Relaxed structures: Im-3m Mo(100) on P-6m2 WN(10-10)

4 cells of Mo(100) on 5 of WN(10-10), with [010] along [2-423]; the film is strained by +2.5% and +1.0% in the plane and −1.0% along its normal. The learned potential PET-MAD placed the film on the substrate, for up to three pairs of terminations. DFT then relaxed up to 6 Å on each side of the interface, with the rest of the substrate held and the rest of the film rigid, and the same atoms of each slab alone.

The strained slab of Im-3m Mo(100) alone (Mo32), relaxed in r2SCAN+rVV10:
32
Lattice="-5.6898 2.8878 0 -2.8449 -5.7755 0 0 0 24" pbc="T T F"
Mo -4.253 -2.118 6.746
Mo -7.098 -0.674 6.746
Mo -2.831 0.769 6.746
Mo -5.676 2.213 6.746
Mo -3.547 -4.285 8.072
Mo -6.392 -2.841 8.072
Mo -2.124 -1.397 8.072
Mo -4.969 0.047 8.072
Mo -4.259 -2.119 9.718
Mo -7.104 -0.675 9.718
Mo -2.836 0.769 9.718
Mo -5.681 2.213 9.718
Mo -3.548 -4.285 11.194
Mo -6.393 -2.841 11.194
Mo -2.125 -1.397 11.194
Mo -4.97 0.047 11.194
Mo -4.26 -2.119 12.792
Mo -7.105 -0.675 12.792
Mo -2.838 0.769 12.792
Mo -5.683 2.213 12.792
Mo -3.547 -4.282 14.304
Mo -6.392 -2.838 14.304
Mo -2.124 -1.394 14.304
Mo -4.969 0.05 14.304
Mo -4.258 -2.117 15.947
Mo -7.102 -0.673 15.947
Mo -2.835 0.77 15.947
Mo -5.68 2.214 15.947
Mo -3.539 -4.28 17.259
Mo -6.384 -2.836 17.259
Mo -2.117 -1.392 17.259
Mo -4.962 0.052 17.259
